Relaxed structures from a DFT study of Pd on Mo's site in free-standing monolayer 2H-MoTe2

They can include metastable forms and reference structures, such as a clean host or a free molecule. Learned potentials proposed many of the starting structures, and made any amorphous part.

A slab (Mo35PdTe72, charge -1, net moment 3 μB), relaxed in HSE06:
108
Lattice="21.0747 0 0 -10.5374 18.2512 0 0 0 20" pbc="T T F"
Te -1.757 5.147 8.146
Te 1.777 5.179 8.119
Te 6.911 14.113 8.093
Te 5.184 17.191 8.143
Te 7.03 2.009 8.225
Te 10.535 2.028 8.197
Te 14.041 2.021 8.184
Te 17.568 2.027 8.176
Te 0.057 2.201 8.156
Te 5.27 5.077 8.213
Te 8.78 5.067 8.208
Te 12.292 5.073 8.198
Te 15.808 5.082 8.187
Te -3.516 8.133 8.189
Te -0.002 8.146 8.199
Te 3.52 8.136 8.193
Te 7.03 8.113 8.195
Te 10.541 8.125 8.213
Te 14.049 8.118 8.193
Te 5.248 11.132 8.199
Te -5.26 11.151 8.215
Te -1.757 11.162 8.192
Te 1.741 11.157 8.187
Te 8.779 11.163 8.207
Te 12.31 11.173 8.219
Te -6.954 14.183 8.156
Te -3.502 14.193 8.237
Te -0.012 14.186 8.194
Te 3.466 14.173 8.192
Te 8.641 17.102 8.16
Te -5.229 17.198 8.189
Te -1.749 17.231 8.208
Te 1.728 17.229 8.189
Te 3.53 2.002 8.251
Te 10.571 14.239 8.287
Te -8.905 17.309 8.56
Pd 20.506 0.319 9.834
Mo -1.744 3.151 9.93
Mo 6.908 18.19 9.927
Mo 10.541 0.004 9.989
Mo 8.794 3.036 9.994
Mo 12.297 3.038 9.978
Mo 15.805 3.042 9.953
Mo 5.295 3.059 10
Mo 1.829 3.262 9.966
Mo -3.5 6.105 9.969
Mo 0.008 6.107 9.967
Mo 3.497 6.125 9.984
Mo 7.029 6.1 9.99
Mo 10.54 6.085 9.987
Mo 14.054 6.091 9.978
Mo -1.765 9.146 9.982
Mo 1.762 9.147 9.983
Mo 5.272 9.118 9.987
Mo 8.767 9.134 9.989
Mo 12.314 9.132 9.993
Mo 15.805 9.113 9.988
Mo -3.493 12.149 10
Mo 10.535 12.142 9.999
Mo -6.989 12.186 10.007
Mo -0.003 12.164 9.989
Mo 3.486 12.152 9.982
Mo 6.988 12.17 9.981
Mo 8.557 15.047 9.955
Mo -5.261 15.197 10.03
Mo -1.729 15.209 10.001
Mo 1.73 15.204 9.982
Mo 5.236 15.173 9.963
Mo -3.493 18.212 10.011
Mo 3.49 18.23 9.967
Mo -8.568 15.07 10.057
Mo -6.827 18.208 10.058
Te 8.737 17.163 11.649
Te 14.064 2.021 11.748
Te 17.59 2.011 11.695
Te 0.056 2.081 11.653
Te 15.818 5.061 11.747
Te 10.51 14.234 11.72
Te 7.036 2.022 11.779
Te 10.551 2.031 11.777
Te 3.513 2.06 11.765
Te -1.749 5.101 11.766
Te 5.266 5.091 11.77
Te 8.784 5.072 11.773
Te 12.301 5.068 11.764
Te 1.758 5.167 11.825
Te -3.509 8.112 11.771
Te -0.003 8.13 11.756
Te 3.515 8.135 11.778
Te 7.028 8.116 11.783
Te 10.539 8.12 11.766
Te 14.054 8.104 11.779
Te -5.25 11.13 11.782
Te -1.746 11.148 11.789
Te 5.249 11.14 11.769
Te 1.747 11.154 11.782
Te 8.764 11.162 11.774
Te 12.303 11.162 11.78
Te 6.921 14.143 11.84
Te -3.477 14.178 11.784
Te 0.007 14.184 11.787
Te 3.483 14.184 11.759
Te -8.658 17.168 11.809
Te -1.725 17.232 11.792
Te 1.752 17.233 11.77
Te 5.229 17.207 11.763
Te -6.926 14.133 11.907
Te -5.182 17.195 11.882

A slab (Mo35PdTe72, charge -1, net moment 1 μB), relaxed in HSE06:
108
Lattice="21.0747 0 0 -10.5374 18.2512 0 0 0 20" pbc="T T F"
Te -1.759 5.15 8.137
Te 1.778 5.178 8.116
Te 6.912 14.112 8.087
Te 8.634 17.099 8.145
Te 5.182 17.191 8.135
Te 7.029 2.009 8.226
Te 10.534 2.029 8.194
Te 14.04 2.02 8.178
Te 17.567 2.026 8.165
Te 0.058 2.202 8.151
Te 5.27 5.075 8.213
Te 8.78 5.068 8.206
Te 12.291 5.074 8.194
Te 15.807 5.083 8.182
Te -3.518 8.136 8.184
Te -0.003 8.146 8.195
Te 3.519 8.135 8.19
Te 7.03 8.113 8.193
Te 10.541 8.126 8.211
Te 14.047 8.119 8.191
Te 5.247 11.131 8.196
Te -5.263 11.154 8.215
Te -1.758 11.163 8.19
Te 1.74 11.156 8.184
Te 8.779 11.165 8.205
Te 12.31 11.174 8.219
Te -6.957 14.185 8.162
Te -3.504 14.194 8.238
Te -0.014 14.186 8.192
Te 3.466 14.172 8.187
Te -5.237 17.199 8.196
Te -1.749 17.23 8.205
Te 1.727 17.228 8.184
Te 3.534 1.997 8.252
Te 10.573 14.243 8.29
Te -8.907 17.31 8.544
Pd 20.504 0.322 9.816
Mo 15.805 3.041 9.945
Mo -1.749 3.154 9.919
Mo 6.909 18.19 9.915
Mo 10.542 0.003 9.986
Mo 8.795 3.037 9.993
Mo 12.297 3.039 9.974
Mo 5.293 3.06 10.003
Mo 1.829 3.255 9.961
Mo -3.5 6.108 9.962
Mo 0.007 6.106 9.961
Mo 3.497 6.124 9.982
Mo 7.029 6.1 9.989
Mo 10.54 6.086 9.985
Mo 14.052 6.091 9.974
Mo -1.766 9.146 9.979
Mo 1.762 9.147 9.979
Mo 5.272 9.118 9.985
Mo 8.767 9.135 9.987
Mo 12.313 9.133 9.992
Mo 15.804 9.113 9.986
Mo -3.493 12.149 10
Mo 10.536 12.142 9.999
Mo -6.992 12.188 10.01
Mo -0.004 12.163 9.986
Mo 3.485 12.151 9.978
Mo 6.986 12.17 9.978
Mo 8.553 15.043 9.953
Mo -5.262 15.196 10.033
Mo -1.729 15.208 10
Mo 1.73 15.204 9.978
Mo 5.237 15.173 9.957
Mo -3.488 18.21 10.01
Mo 3.489 18.229 9.962
Mo -8.57 15.075 10.065
Mo -6.83 18.211 10.071
Te 0.046 2.078 11.645
Te 8.746 17.161 11.636
Te 14.066 2.021 11.742
Te 17.59 2.009 11.684
Te 15.819 5.06 11.739
Te 10.506 14.233 11.722
Te 7.039 2.022 11.777
Te 10.553 2.031 11.773
Te 3.511 2.066 11.772
Te -1.751 5.099 11.759
Te 5.265 5.094 11.77
Te 8.784 5.073 11.771
Te 12.302 5.068 11.761
Te 1.753 5.161 11.819
Te -3.509 8.111 11.767
Te -0.004 8.127 11.751
Te 3.513 8.134 11.775
Te 7.027 8.116 11.781
Te 10.539 8.12 11.765
Te 14.053 8.102 11.777
Te -5.251 11.129 11.781
Te -1.745 11.147 11.786
Te 5.247 11.14 11.766
Te 1.747 11.153 11.779
Te 8.762 11.162 11.771
Te 12.301 11.161 11.781
Te 6.918 14.143 11.838
Te -3.475 14.176 11.785
Te 0.008 14.183 11.784
Te 3.484 14.184 11.754
Te -8.651 17.171 11.801
Te -1.72 17.232 11.791
Te 1.754 17.233 11.766
Te 5.234 17.207 11.755
Te -6.925 14.133 11.913
Te -5.167 17.196 11.882

A slab (Mo35PdTe72, charge -2, net moment 2 μB), relaxed in r2SCAN+rVV10:
108
Lattice="21.2375 0 0 -10.6187 18.3922 0 0 0 20" pbc="T T F"
Te -0.064 2.258 7.994
Te 1.776 5.202 8.044
Te -6.967 14.218 8.022
Te -8.649 17.217 7.985
Te -5.191 17.318 8.041
Te 7.105 2.037 8.1
Te 10.637 2.043 8.14
Te 3.548 2.05 8.055
Te 5.317 5.135 8.101
Te 8.861 5.121 8.132
Te -1.798 5.204 8.052
Te -3.547 8.194 8.135
Te -0.001 8.209 8.128
Te 3.548 8.207 8.116
Te 7.089 8.199 8.134
Te 14.155 8.181 8.145
Te -5.289 11.217 8.14
Te -1.753 11.239 8.124
Te 1.774 11.253 8.134
Te -3.484 14.275 8.119
Te 0.022 14.292 8.136
Te -1.723 17.357 8.115
Te 1.775 17.357 8.149
Te 14.162 2.023 8.176
Te 17.673 1.982 8.198
Te 12.397 5.111 8.154
Te 15.931 5.104 8.166
Te 10.621 8.199 8.157
Te 5.304 11.254 8.156
Te 8.84 11.281 8.169
Te 12.38 11.267 8.156
Te 3.538 14.308 8.185
Te 7.031 14.326 8.158
Te 10.553 14.389 8.246
Te 5.305 17.344 8.194
Te 9.029 17.487 8.542
Pd 0.651 0.354 9.618
Mo 1.76 3.174 9.806
Mo -6.951 18.331 9.798
Mo 5.314 3.068 9.856
Mo 8.85 3.065 9.912
Mo 12.384 3.066 9.947
Mo -1.861 3.249 9.887
Mo -0.003 6.142 9.888
Mo 7.079 6.144 9.912
Mo 10.621 6.14 9.936
Mo 14.159 6.149 9.944
Mo -3.515 6.167 9.932
Mo 3.528 6.154 9.89
Mo -5.307 9.192 9.939
Mo -1.775 9.216 9.926
Mo 1.779 9.211 9.92
Mo 5.307 9.194 9.931
Mo 8.839 9.217 9.944
Mo 12.403 9.216 9.943
Mo -3.511 12.244 9.924
Mo -7.04 12.272 9.926
Mo 0 12.253 9.934
Mo -8.636 15.19 9.87
Mo -5.272 15.295 9.883
Mo -1.741 15.32 9.92
Mo -3.505 18.368 9.89
Mo 0.003 18.386 9.934
Mo 15.914 3.07 9.964
Mo 3.519 12.247 9.953
Mo 7.042 12.273 9.966
Mo 10.621 12.267 9.962
Mo 1.745 15.322 9.955
Mo 5.288 15.305 10.012
Mo 3.502 18.356 9.969
Mo 8.652 15.257 10.074
Mo 6.941 18.366 10.069
Te -0.058 2.003 11.501
Te -8.861 17.341 11.506
Te 3.501 2.017 11.581
Te 7.055 2.037 11.673
Te 10.603 2.046 11.723
Te 14.148 2.038 11.746
Te 1.763 5.105 11.68
Te 5.294 5.091 11.672
Te 8.838 5.109 11.709
Te 12.388 5.116 11.732
Te 15.94 5.13 11.728
Te -3.533 8.191 11.732
Te 0.007 8.174 11.695
Te 3.535 8.163 11.711
Te 7.075 8.17 11.723
Te 10.62 8.191 11.725
Te 14.159 8.185 11.74
Te -5.289 11.236 11.722
Te -1.762 11.236 11.734
Te 1.755 11.225 11.738
Te 5.286 11.216 11.744
Te 8.846 11.261 11.745
Te 12.409 11.266 11.732
Te -3.516 14.301 11.698
Te -0.013 14.29 11.738
Te 10.663 14.384 11.695
Te -5.289 17.354 11.675
Te -1.771 17.366 11.714
Te 17.715 2.084 11.751
Te -1.752 5.173 11.751
Te -6.983 14.282 11.763
Te 3.491 14.28 11.761
Te 5.22 17.338 11.844
Te 1.734 17.359 11.757
Te 6.977 14.237 11.875
Te 8.613 17.252 12.015

A slab (Mo35PdTe72, charge -2, net moment 4 μB), relaxed in r2SCAN+rVV10:
108
Lattice="21.2375 0 0 -10.6187 18.3922 0 0 0 20" pbc="T T F"
Te 3.55 2.05 8.037
Te -0.047 2.272 7.976
Te -1.792 5.246 8.007
Te 1.779 5.223 8.029
Te -6.972 14.217 8.007
Te -8.675 17.215 7.977
Te -5.207 17.321 8.029
Te 7.108 2.039 8.086
Te 10.645 2.043 8.125
Te 5.32 5.136 8.086
Te 8.867 5.12 8.117
Te 12.408 5.104 8.147
Te -3.55 8.198 8.127
Te 0.002 8.23 8.107
Te 3.551 8.214 8.099
Te 7.092 8.197 8.125
Te 10.624 8.194 8.147
Te 14.157 8.174 8.133
Te -5.294 11.218 8.127
Te -1.759 11.246 8.108
Te 1.77 11.258 8.122
Te 5.301 11.251 8.148
Te -3.491 14.279 8.107
Te 0.016 14.296 8.122
Te -1.73 17.361 8.099
Te 1.775 17.358 8.148
Te 17.727 1.941 8.246
Te 14.183 2.016 8.163
Te 15.942 5.09 8.15
Te 8.838 11.275 8.163
Te 12.379 11.262 8.151
Te 3.527 14.298 8.174
Te 7.021 14.314 8.164
Te 10.544 14.381 8.246
Te 5.288 17.316 8.165
Te 9.004 17.46 8.544
Pd 0.624 0.36 9.607
Mo 5.315 3.068 9.841
Mo 1.773 3.19 9.785
Mo -6.97 18.332 9.785
Mo 10.613 -0.001 9.92
Mo 8.858 3.066 9.898
Mo 12.399 3.053 9.936
Mo -1.79 3.326 9.862
Mo 7.084 6.138 9.898
Mo 10.626 6.135 9.925
Mo 14.176 6.142 9.934
Mo -3.51 6.159 9.916
Mo -0.011 6.171 9.869
Mo 3.534 6.165 9.873
Mo -1.772 9.224 9.911
Mo 1.78 9.216 9.905
Mo 5.305 9.191 9.92
Mo 8.844 9.211 9.936
Mo 12.407 9.206 9.934
Mo 15.925 9.194 9.927
Mo -3.516 12.246 9.911
Mo 3.513 12.243 9.945
Mo -7.04 12.273 9.916
Mo -0.008 12.257 9.921
Mo -8.634 15.178 9.862
Mo -5.28 15.297 9.87
Mo -1.747 15.326 9.906
Mo 1.74 15.314 9.945
Mo -3.513 18.37 9.874
Mo 15.924 3.068 9.957
Mo 7.036 12.257 9.963
Mo 10.619 12.256 9.957
Mo 5.257 15.296 10.011
Mo 3.515 18.358 9.963
Mo 8.643 15.237 10.079
Mo 6.9 18.259 10.08
Te -0.045 2.03 11.487
Te -8.884 17.338 11.488
Te 3.499 2.021 11.565
Te 7.056 2.039 11.656
Te 10.608 2.046 11.711
Te 14.166 2.035 11.741
Te 17.779 2.05 11.69
Te 1.764 5.123 11.657
Te 5.294 5.091 11.656
Te 8.842 5.105 11.697
Te 12.399 5.109 11.716
Te 15.956 5.121 11.722
Te -3.533 8.192 11.712
Te 0.008 8.189 11.683
Te 3.534 8.165 11.7
Te 7.076 8.164 11.711
Te 10.624 8.183 11.716
Te 14.164 8.178 11.731
Te -5.29 11.236 11.712
Te -1.768 11.24 11.722
Te 1.747 11.225 11.726
Te 5.279 11.207 11.738
Te 8.845 11.251 11.741
Te 12.413 11.259 11.722
Te -3.522 14.305 11.683
Te -0.024 14.292 11.726
Te 10.664 14.372 11.69
Te -5.3 17.358 11.658
Te -1.78 17.37 11.7
Te 1.726 17.361 11.738
Te -1.741 5.204 11.757
Te -6.982 14.282 11.757
Te 3.471 14.266 11.76
Te 6.959 14.22 11.871
Te 5.176 17.309 11.871
Te 8.589 17.22 12.024

A slab (Mo35PdTe72, charge -2), relaxed in r2SCAN+rVV10:
108
Lattice="21.2375 0 0 -10.6187 18.3922 0 0 0 20" pbc="T T F"
Te -0.074 2.287 8.006
Te 1.776 5.225 8.045
Te -8.676 17.186 8.007
Te -5.206 17.319 8.045
Te 3.524 2.036 8.08
Te 7.092 2.029 8.119
Te 5.303 5.129 8.118
Te -1.803 5.194 8.084
Te -3.547 8.201 8.149
Te -0.004 8.217 8.148
Te 3.547 8.217 8.139
Te -5.291 11.221 8.149
Te -1.754 11.25 8.146
Te -7.024 14.236 8.084
Te -3.506 14.281 8.148
Te -1.73 17.357 8.139
Te 10.63 2.036 8.157
Te 14.152 2.025 8.187
Te 17.654 2.001 8.168
Te 8.85 5.11 8.151
Te 12.39 5.105 8.167
Te 15.928 5.105 8.184
Te 7.078 8.188 8.157
Te 10.616 8.178 8.167
Te 14.157 8.174 8.164
Te 8.829 11.244 8.187
Te 12.385 11.243 8.184
Te 1.78 11.266 8.157
Te 5.307 11.262 8.164
Te 0.027 14.302 8.157
Te 3.569 14.322 8.204
Te 7.103 14.34 8.222
Te 10.559 14.289 8.168
Te 1.788 17.358 8.165
Te 5.351 17.374 8.222
Te 9.096 17.514 8.544
Pd 0.673 0.39 9.608
Mo 1.741 3.212 9.814
Mo -6.967 18.295 9.814
Mo 5.3 3.061 9.871
Mo 8.841 3.054 9.93
Mo 19.315 3.207 9.901
Mo 0.004 6.144 9.903
Mo 7.065 6.13 9.93
Mo -3.516 6.177 9.946
Mo 3.519 6.157 9.908
Mo -1.779 9.221 9.944
Mo 1.776 9.22 9.939
Mo -3.523 12.242 9.945
Mo -7.027 12.26 9.946
Mo 12.433 15.125 9.902
Mo -5.297 15.326 9.904
Mo -1.747 15.322 9.94
Mo -3.528 18.362 9.909
Mo 12.378 3.066 9.962
Mo 15.918 3.055 9.973
Mo 10.615 6.129 9.953
Mo 14.151 6.139 9.959
Mo -5.304 9.2 9.956
Mo 5.305 9.209 9.951
Mo 8.843 9.187 9.962
Mo 12.392 9.187 9.959
Mo 0.003 12.264 9.954
Mo 3.537 12.257 9.971
Mo 7.044 12.257 9.979
Mo 10.605 12.259 9.973
Mo 1.764 15.328 9.971
Mo 5.327 15.338 10.02
Mo 0.008 18.383 9.951
Mo 3.518 18.364 9.98
Mo 17.633 0.051 10.066
Mo 8.861 15.245 10.066
Te -0.07 2.007 11.496
Te -8.917 17.329 11.496
Te 3.473 2.006 11.581
Te 7.04 2.032 11.69
Te 10.599 2.041 11.739
Te 1.757 5.116 11.708
Te 5.279 5.082 11.69
Te 8.829 5.098 11.725
Te 15.939 5.127 11.734
Te -1.757 5.161 11.746
Te 0.003 8.178 11.711
Te 3.534 8.171 11.728
Te 7.066 8.16 11.739
Te 12.409 11.241 11.734
Te -7.029 14.291 11.746
Te -3.536 14.307 11.711
Te -5.31 17.357 11.709
Te -1.776 17.368 11.728
Te 14.144 2.038 11.758
Te 17.694 2.098 11.791
Te 12.383 5.11 11.75
Te -3.534 8.194 11.751
Te 10.616 8.17 11.75
Te 14.161 8.176 11.753
Te -5.29 11.236 11.752
Te -1.762 11.245 11.751
Te 1.764 11.239 11.754
Te 5.295 11.231 11.771
Te 8.836 11.231 11.758
Te -0.004 14.302 11.754
Te 3.531 14.301 11.77
Te 7.07 14.284 11.828
Te 10.662 14.275 11.792
Te 1.754 17.364 11.771
Te 5.286 17.373 11.829
Te 8.691 17.279 11.994

A slab (Mo35PdTe72, charge -2, net moment 2 μB), relaxed in r2SCAN+rVV10:
108
Lattice="21.2375 0 0 -10.6187 18.3922 0 0 0 20" pbc="T T F"
Te -1.763 5.185 8.139
Te 1.762 5.182 8.142
Te -6.971 14.265 8.118
Te 6.975 14.268 8.114
Te -5.22 17.319 8.143
Te 5.228 17.318 8.138
Te 3.536 2.037 8.232
Te 7.082 2.03 8.218
Te 10.62 2.048 8.204
Te 14.158 2.031 8.219
Te 17.701 2.037 8.234
Te 5.296 5.117 8.222
Te 8.845 5.113 8.213
Te 12.394 5.114 8.212
Te 15.943 5.12 8.223
Te -3.538 8.194 8.201
Te 0.001 8.193 8.225
Te 3.541 8.19 8.201
Te 7.08 8.182 8.202
Te 10.619 8.195 8.219
Te 14.159 8.183 8.203
Te -5.288 11.23 8.209
Te -1.756 11.24 8.193
Te 1.763 11.239 8.194
Te 5.295 11.229 8.21
Te 8.841 11.269 8.215
Te 12.4 11.27 8.215
Te -3.498 14.289 8.216
Te 0.004 14.29 8.194
Te 3.505 14.289 8.217
Te -1.743 17.361 8.201
Te 1.75 17.363 8.202
Te 10.62 14.373 8.271
Te -8.765 17.345 8.328
Te 8.778 17.348 8.337
Te -0.006 2.064 8.361
Mo 10.621 0.004 10
Mo 5.319 3.067 10
Mo 8.856 3.063 10
Mo 12.383 3.064 10
Mo 15.919 3.069 10
Mo -1.843 3.271 10
Mo 1.841 3.263 10
Mo -0.003 6.132 10
Mo 7.078 6.149 10
Mo 10.62 6.138 10
Mo 14.16 6.149 10
Mo -3.497 6.17 10
Mo 3.501 6.164 10
Mo -5.306 9.193 10
Mo -1.781 9.222 10
Mo 1.784 9.22 10
Mo 5.309 9.191 10
Mo 8.833 9.216 10
Mo 12.405 9.217 10
Mo -3.509 12.241 10
Mo 3.516 12.24 10
Mo -7.033 12.285 10
Mo 0.004 12.255 10
Mo 7.04 12.289 10
Mo 10.62 12.265 10
Mo -8.619 15.177 10
Mo 8.617 15.168 10
Mo -5.274 15.31 10
Mo -1.73 15.321 10
Mo 1.737 15.322 10
Mo 5.283 15.312 10
Mo -6.846 18.348 10
Mo -3.511 18.346 10
Mo 3.521 18.345 10
Mo 6.841 18.348 10
Pd 10.633 18.321 10
Te -0.007 2.064 11.64
Te 10.62 14.373 11.729
Te -8.764 17.345 11.672
Te 8.777 17.347 11.665
Te 3.536 2.036 11.768
Te 7.082 2.03 11.782
Te 10.62 2.048 11.796
Te 14.158 2.031 11.781
Te 17.701 2.037 11.767
Te 5.296 5.116 11.779
Te 8.845 5.113 11.787
Te 12.394 5.114 11.788
Te 15.943 5.12 11.778
Te -3.538 8.194 11.8
Te 0.001 8.194 11.776
Te 3.541 8.19 11.799
Te 7.08 8.182 11.799
Te 10.62 8.195 11.782
Te 14.159 8.183 11.798
Te -5.288 11.23 11.791
Te -1.756 11.24 11.807
Te 1.762 11.239 11.806
Te 5.295 11.229 11.79
Te 8.841 11.269 11.785
Te 12.4 11.27 11.785
Te -3.498 14.289 11.783
Te 0.004 14.29 11.806
Te 3.505 14.289 11.783
Te -1.743 17.362 11.799
Te 1.75 17.363 11.798
Te -1.763 5.185 11.862
Te 1.761 5.181 11.859
Te -6.971 14.265 11.881
Te 6.975 14.268 11.886
Te -5.22 17.32 11.856
Te 5.228 17.318 11.862

A slab (Mo35PdTe72, charge -2, net moment 2 μB), relaxed in HSE06:
108
Lattice="21.0747 0 0 -10.5374 18.2512 0 0 0 20" pbc="T T F"
Te -0.065 2.25 8.006
Te -1.786 5.18 8.044
Te 1.761 5.174 8.04
Te -6.909 14.1 8.015
Te -8.587 17.075 7.997
Te -5.151 17.18 8.039
Te 3.513 2.033 8.059
Te 7.047 2.019 8.098
Te 10.553 2.026 8.137
Te 5.273 5.096 8.099
Te 8.791 5.079 8.129
Te -3.522 8.135 8.133
Te 3.52 8.148 8.113
Te 7.032 8.133 8.131
Te 14.046 8.114 8.143
Te -0.002 8.153 8.127
Te -5.248 11.128 8.14
Te -1.741 11.155 8.121
Te 1.759 11.169 8.13
Te -3.458 14.164 8.117
Te 0.02 14.183 8.133
Te 6.971 14.209 8.149
Te -1.711 17.223 8.112
Te 1.759 17.223 8.147
Te 14.052 2.006 8.173
Te 17.538 1.962 8.209
Te 12.302 5.069 8.152
Te 15.809 5.065 8.165
Te 10.538 8.132 8.158
Te 5.261 11.166 8.156
Te 8.769 11.188 8.167
Te 12.287 11.174 8.156
Te 3.507 14.196 8.18
Te 5.256 17.204 8.184
Te 10.469 14.268 8.251
Te 8.967 17.35 8.535
Pd 0.642 0.352 9.617
Mo 5.27 3.044 9.846
Mo 1.741 3.167 9.799
Mo -6.898 18.18 9.792
Mo 8.779 3.039 9.902
Mo 12.287 3.039 9.937
Mo -1.835 3.249 9.878
Mo -3.49 6.126 9.923
Mo -0.002 6.105 9.88
Mo 3.498 6.112 9.881
Mo 7.024 6.095 9.902
Mo 10.537 6.088 9.926
Mo 14.049 6.101 9.936
Mo -1.763 9.149 9.918
Mo 1.765 9.146 9.911
Mo 5.266 9.12 9.921
Mo 8.767 9.141 9.935
Mo 12.31 9.14 9.935
Mo 15.806 9.118 9.931
Mo -6.984 12.172 9.919
Mo -3.483 12.15 9.916
Mo -0.001 12.159 9.925
Mo 3.487 12.153 9.943
Mo -8.558 15.056 9.864
Mo -5.23 15.173 9.875
Mo -1.73 15.203 9.91
Mo 1.73 15.203 9.944
Mo -3.48 18.224 9.879
Mo -0.001 18.245 9.923
Mo 15.785 3.05 9.956
Mo 6.987 12.175 9.957
Mo 10.538 12.157 9.953
Mo 5.24 15.183 10
Mo 3.472 18.215 9.959
Mo 8.572 15.125 10.064
Mo 6.873 18.201 10.061
Te -0.052 1.999 11.49
Te -8.791 17.202 11.49
Te 3.469 2 11.56
Te 6.997 2.019 11.654
Te 10.518 2.029 11.705
Te 14.037 2.019 11.73
Te 17.583 2.067 11.725
Te -1.738 5.146 11.743
Te 1.749 5.078 11.668
Te 5.25 5.051 11.653
Te 8.767 5.066 11.692
Te 12.291 5.074 11.715
Te 15.819 5.092 11.712
Te -3.507 8.131 11.718
Te 0.006 8.118 11.679
Te 3.507 8.104 11.695
Te 7.018 8.103 11.708
Te 10.537 8.123 11.708
Te 14.05 8.119 11.727
Te -5.247 11.147 11.707
Te 1.74 11.141 11.723
Te 5.243 11.128 11.726
Te -1.749 11.152 11.719
Te 8.774 11.167 11.73
Te 12.315 11.173 11.717
Te -3.489 14.19 11.683
Te -0.014 14.181 11.72
Te 3.46 14.168 11.744
Te 10.581 14.264 11.674
Te -5.246 17.216 11.66
Te -1.759 17.233 11.697
Te 1.717 17.226 11.738
Te -6.924 14.166 11.756
Te 5.168 17.197 11.832
Te 6.917 14.123 11.862
Te 8.545 17.117 12.003

A slab (Mo35PdTe72, charge -2), relaxed in HSE06:
108
Lattice="21.0747 0 0 -10.5374 18.2512 0 0 0 20" pbc="T T F"
Te -0.082 2.276 8.028
Te -8.61 17.04 8.03
Te 3.489 2.014 8.098
Te 7.033 2.01 8.127
Te 5.257 5.086 8.126
Te -1.793 5.157 8.097
Te 1.76 5.19 8.053
Te 3.519 8.154 8.145
Te -6.967 14.119 8.097
Te -5.164 17.181 8.053
Te -1.717 17.222 8.146
Te 10.543 2.02 8.161
Te 14.036 2.012 8.188
Te 17.51 1.993 8.17
Te 8.778 5.068 8.158
Te 12.291 5.066 8.171
Te 15.803 5.069 8.191
Te -3.521 8.141 8.157
Te 7.021 8.121 8.16
Te 10.533 8.112 8.171
Te 14.047 8.11 8.171
Te -0.006 8.154 8.156
Te -5.248 11.131 8.157
Te -1.74 11.163 8.154
Te 1.767 11.179 8.16
Te 5.266 11.174 8.165
Te 8.76 11.15 8.188
Te 12.292 11.151 8.192
Te -3.479 14.169 8.157
Te 0.027 14.192 8.161
Te 3.544 14.214 8.204
Te 7.054 14.229 8.219
Te 10.481 14.167 8.17
Te 1.772 17.225 8.165
Te 5.312 17.246 8.219
Te 9.034 17.384 8.528
Pd 0.677 0.391 9.615
Mo 1.721 3.199 9.821
Mo -6.908 18.142 9.821
Mo 5.256 3.035 9.874
Mo 8.769 3.027 9.929
Mo 19.156 3.179 9.904
Mo -3.494 6.136 9.948
Mo 0.005 6.1 9.907
Mo 3.489 6.112 9.91
Mo 7.006 6.081 9.929
Mo 5.265 9.138 9.947
Mo -1.766 9.151 9.946
Mo 1.762 9.151 9.939
Mo -3.495 12.146 9.946
Mo -6.97 12.157 9.948
Mo 12.332 14.998 9.905
Mo -5.253 15.206 9.908
Mo -1.731 15.202 9.939
Mo -3.501 18.217 9.91
Mo 0.009 18.242 9.947
Mo 12.277 3.042 9.958
Mo 15.788 3.033 9.97
Mo 10.53 6.08 9.951
Mo 14.038 6.091 9.958
Mo -5.265 9.128 9.958
Mo 8.773 9.111 9.958
Mo 12.294 9.112 9.959
Mo 0.006 12.171 9.952
Mo 3.512 12.163 9.964
Mo 6.99 12.16 9.972
Mo 10.52 12.157 9.97
Mo 1.752 15.211 9.965
Mo 5.292 15.223 10.007
Mo 3.489 18.224 9.972
Mo 17.5 0.062 10.054
Mo 8.803 15.125 10.054
Te -0.071 1.995 11.494
Te -8.848 17.191 11.493
Te 3.441 1.987 11.573
Te 6.983 2.014 11.683
Te 10.515 2.023 11.73
Te 14.028 2.02 11.747
Te 5.235 5.041 11.683
Te -1.748 5.122 11.738
Te 1.743 5.084 11.709
Te 8.757 5.056 11.716
Te 12.283 5.068 11.741
Te 15.812 5.088 11.726
Te -3.508 8.133 11.747
Te 0.003 8.118 11.705
Te 3.507 8.112 11.719
Te 7.009 8.094 11.73
Te 10.531 8.104 11.742
Te 14.049 8.111 11.747
Te -5.247 11.146 11.748
Te 8.763 11.139 11.747
Te -1.745 11.16 11.744
Te 1.755 11.156 11.744
Te 12.312 11.15 11.726
Te -6.975 14.176 11.74
Te -3.506 14.195 11.705
Te 0.001 14.193 11.744
Te -5.264 17.219 11.709
Te -1.759 17.233 11.719
Te 17.546 2.081 11.781
Te 5.255 11.146 11.758
Te 3.511 14.195 11.753
Te 7.02 14.176 11.807
Te 10.574 14.154 11.782
Te 1.743 17.23 11.758
Te 5.249 17.243 11.808
Te 8.635 17.153 11.972
